Relaxed structures: CsNa2CuS2

In CsNa2CuS2, a fraction x of the Cs atoms was replaced by Rb. Every composition used one cell of 12 atoms with 2 of these sites, and the atoms and the lattice relaxed.

CsNa2CuS2 (I4/mmm), relaxed in r2SCAN (our DFT code):
{"group": "I4/mmm", "cell": {"a": 4.957, "c": 13.566}, "sites": [["Cs", "2b", 0, 0, 0.5], ["Cu", "2a", 0, 0, 0], ["Na", "4d", 0, 0.5, 0.25], ["S", "4e", 0, 0, 0.1555]]}

CsNa2CuS2 (started in I4/mmm), relaxed in optB86b-vdW (VASP):
{"group": "Fmmm", "cell": {"a": 6.985, "b": 6.987, "c": 13.586}, "sites": [["Cs", "4b", 0, 0, 0.5], ["Cu", "4a", 0, 0, 0], ["Na", "8f", 0.25, 0.25, 0.25], ["S", "8i", 0, 0, 0.1561]]}

CsNa2CuS2 (started in I4/mmm), relaxed in BEEF-vdW (VASP):
{"group": "Fmmm", "cell": {"a": 7.128, "b": 7.139, "c": 13.671}, "sites": [["Cs", "4a", 0, 0, 0], ["Cu", "4b", 0, 0, 0.5], ["Na", "8f", 0.25, 0.25, 0.25], ["S", "8i", 0, 0, 0.3429]]}

CsNa2CuS2 (started in I4/mmm), relaxed in LDA (SIESTA):
{"group": "Fmmm", "cell": {"a": 6.775, "b": 6.777, "c": 13.547}, "sites": [["Cs", "4a", 0, 0, 0], ["Cu", "4b", 0, 0, 0.5], ["Na", "8f", 0.25, 0.25, 0.25], ["S", "8i", 0, 0, 0.3452]]}

CsRbNa4Cu2S4 (Cmmm), unstable to distortion according to a learned potential, relaxed in PBEsol (our DFT code):
{"group": "Cmmm", "cell": {"a": 6.9, "b": 13.623, "c": 6.9}, "sites": [["Cs", "2c", 0, 0.5, 0.5], ["Cu", "2b", 0, 0.5, 0], ["Cu", "2d", 0, 0, 0.5], ["Na", "8m", 0.25, 0.25, 0.2499], ["Rb", "2a", 0, 0, 0], ["S", "4i", 0, 0.3462, 0], ["S", "4j", 0, 0.1538, 0.5]]}

CsRbNa4Cu2S4 (Cmmm), unstable to distortion according to a learned potential, relaxed in optB86b-vdW (VASP):
{"group": "Cmmm", "cell": {"a": 6.909, "b": 13.724, "c": 6.908}, "sites": [["Cs", "2c", 0, 0.5, 0.5], ["Cu", "2b", 0, 0.5, 0], ["Cu", "2d", 0, 0, 0.5], ["Na", "8m", 0.25, 0.25, 0.2498], ["Rb", "2a", 0, 0, 0], ["S", "4i", 0, 0.3457, 0], ["S", "4j", 0, 0.1543, 0.5]]}

CsRbNa4Cu2S4 (Cmmm), unstable to distortion according to a learned potential, relaxed in BEEF-vdW (VASP):
{"group": "Cmmm", "cell": {"a": 7.058, "b": 13.785, "c": 7.049}, "sites": [["Cs", "2c", 0, 0.5, 0.5], ["Cu", "2b", 0, 0.5, 0], ["Cu", "2d", 0, 0, 0.5], ["Na", "8m", 0.25, 0.25, 0.2498], ["Rb", "2a", 0, 0, 0], ["S", "4i", 0, 0.3445, 0], ["S", "4j", 0, 0.1555, 0.5]]}

CsRbNa4Cu2S4 (Cmmm), unstable to distortion according to a learned potential, relaxed in LDA (SIESTA):
{"group": "Cmmm", "cell": {"a": 6.718, "b": 13.635, "c": 6.72}, "sites": [["Cs", "2c", 0, 0.5, 0.5], ["Cu", "2b", 0, 0.5, 0], ["Cu", "2d", 0, 0, 0.5], ["Na", "8m", 0.25, 0.25, 0.2499], ["Rb", "2a", 0, 0, 0], ["S", "4i", 0, 0.3465, 0], ["S", "4j", 0, 0.1536, 0.5]]}

RbNa2CuS2 (I4/mmm), relaxed in r2SCAN (our DFT code):
{"group": "I4/mmm", "cell": {"a": 4.842, "c": 13.806}, "sites": [["Cu", "2a", 0, 0, 0], ["Na", "4d", 0, 0.5, 0.25], ["Rb", "2b", 0, 0, 0.5], ["S", "4e", 0, 0, 0.1522]]}

RbNa2CuS2 (I4/mmm), relaxed in PBEsol (our DFT code):
{"group": "I4/mmm", "cell": {"a": 4.833, "c": 13.716}, "sites": [["Cu", "2a", 0, 0, 0], ["Na", "4d", 0, 0.5, 0.25], ["Rb", "2b", 0, 0, 0.5], ["S", "4e", 0, 0, 0.1525]]}

RbNa2CuS2 (started in I4/mmm), relaxed in optB86b-vdW (VASP):
{"group": "Fmmm", "cell": {"a": 6.827, "b": 6.829, "c": 13.851}, "sites": [["Cu", "4b", 0, 0, 0.5], ["Na", "8f", 0.25, 0.25, 0.25], ["Rb", "4a", 0, 0, 0], ["S", "8i", 0, 0, 0.3474]]}

RbNa2CuS2 (started in I4/mmm), relaxed in BEEF-vdW (VASP):
{"group": "Fmmm", "cell": {"a": 6.967, "b": 6.971, "c": 13.912}, "sites": [["Cu", "4b", 0, 0, 0.5], ["Na", "8f", 0.25, 0.25, 0.25], ["Rb", "4a", 0, 0, 0], ["S", "8i", 0, 0, 0.3462]]}
